Relaxed crystal structures

Co2PdPt4Cu (P4mm), relaxed in r2SCAN:
{"group": "P4mm", "cell": {"a": 2.709, "c": 15.068}, "sites": [["Co", "1a", 0, 0, 0], ["Co", "1a", 0, 0, 0.2459], ["Pd", "1a", 0, 0, 0.5016], ["Pt", "1b", 0.5, 0.5, 0.1228], ["Pt", "1b", 0.5, 0.5, 0.364], ["Pt", "1b", 0.5, 0.5, 0.6377], ["Pt", "1b", 0.5, 0.5, 0.8812], ["Cu", "1a", 0, 0, 0.7578]]}

Co7Pt (P4/mmm), relaxed in r2SCAN:
{"group": "P4/mmm", "cell": {"a": 3.588, "c": 7.158}, "sites": [["Pt", "1a", 0, 0, 0], ["Co", "1c", 0.5, 0.5, 0], ["Co", "4i", 0, 0.5, 0.2626], ["Co", "1b", 0, 0, 0.5], ["Co", "1d", 0.5, 0.5, 0.5]]}

Co9Pt (Amm2), relaxed in r2SCAN:
{"group": "Amm2", "cell": {"a": 4.05, "b": 12.672, "c": 4.366}, "sites": [["Pt", "2a", 0, 0, 0], ["Co", "4d", 0, 0.2037, -0.0021], ["Co", "4d", 0, 0.3946, -0.0005], ["Co", "2b", 0.5, 0, 0.3525], ["Co", "4e", 0.5, 0.2004, 0.3288], ["Co", "4e", 0.5, 0.3935, 0.3287]]}

Co3Pt (I4/mmm), relaxed in r2SCAN:
{"group": "I4/mmm", "cell": {"a": 3.665, "c": 14.465}, "sites": [["Pt", "4e", 0, 0, 0.1254], ["Co", "4e", 0, 0, 0.3755], ["Co", "4c", 0, 0.5, 0], ["Co", "4d", 0, 0.5, 0.25]]}

Co3Pt (I4/mmm), relaxed in r2SCAN:
{"group": "I4/mmm", "cell": {"a": 3.663, "c": 21.698}, "sites": [["Pt", "2a", 0, 0, 0], ["Pt", "4e", 0, 0, 0.1668], ["Co", "2b", 0, 0, 0.5], ["Co", "4e", 0, 0, 0.3331], ["Co", "8g", 0, 0.5, 0.0834], ["Co", "4d", 0, 0.5, 0.25]]}
